Relaxed structures: CuZn2AlS4

In CuZn2AlS4, a fraction x of the Zn atoms was replaced by Mg. Every composition used one cell of 8 atoms with 2 of these sites, and the atoms and the lattice relaxed.

CuZn2AlS4 (I-42m), relaxed in LDA (VASP):
{"group": "I-42m", "cell": {"a": 5.259, "c": 10.51}, "sites": [["Al", "2b", 0, 0, 0.5], ["Cu", "2a", 0, 0, 0], ["S", "8i", 0.2497, 0.2497, 0.6217], ["Zn", "4d", 0, 0.5, 0.25]]}

CuZn2AlS4 (I-42m), relaxed in r2SCAN+D3(BJ)-ATM (our DFT code):
{"group": "I-42m", "cell": {"a": 5.322, "c": 10.593}, "sites": [["Al", "2b", 0, 0, 0.5], ["Cu", "2a", 0, 0, 0], ["S", "8i", 0.2466, 0.2466, 0.6214], ["Zn", "4d", 0, 0.5, 0.25]]}

CuZn2AlS4 (I-42m), relaxed in optB88-vdW (CP2K):
{"group": "I-42m", "cell": {"a": 5.399, "c": 10.729}, "sites": [["Al", "2b", 0, 0, 0.5], ["Cu", "2a", 0, 0, 0], ["S", "8i", 0.245, 0.245, 0.6205], ["Zn", "4d", 0, 0.5, 0.25]]}

CuMgZnAlS4 (I-4), relaxed in PBEsol (our DFT code):
{"group": "I-4", "cell": {"a": 5.381, "c": 10.724}, "sites": [["Al", "2b", 0, 0, 0.5], ["Cu", "2a", 0, 0, 0], ["Mg", "2d", 0, 0.5, 0.75], ["S", "8g", 0.2388, 0.7435, 0.3824], ["Zn", "2c", 0, 0.5, 0.25]]}

CuMgZnAlS4 (I-4), relaxed in LDA (VASP):
{"group": "I-4", "cell": {"a": 5.334, "c": 10.644}, "sites": [["Al", "2b", 0, 0, 0.5], ["Cu", "2a", 0, 0, 0], ["Mg", "2d", 0, 0.5, 0.75], ["S", "8g", 0.2396, 0.7426, 0.3822], ["Zn", "2c", 0, 0.5, 0.25]]}

CuMgZnAlS4 (I-4), relaxed in r2SCAN+D3(BJ)-ATM (our DFT code):
{"group": "I-4", "cell": {"a": 5.394, "c": 10.711}, "sites": [["Al", "2b", 0, 0, 0.5], ["Cu", "2a", 0, 0, 0], ["Mg", "2d", 0, 0.5, 0.75], ["S", "8g", 0.2375, 0.747, 0.3818], ["Zn", "2c", 0, 0.5, 0.25]]}

CuMg2AlS4 (I-42m), relaxed in r2SCAN+D3(BJ)-ATM (our DFT code):
{"group": "I-42m", "cell": {"a": 5.453, "c": 10.881}, "sites": [["Al", "2b", 0, 0, 0.5], ["Cu", "2a", 0, 0, 0], ["Mg", "4d", 0, 0.5, 0.25], ["S", "8i", 0.2439, 0.2439, 0.6153]]}
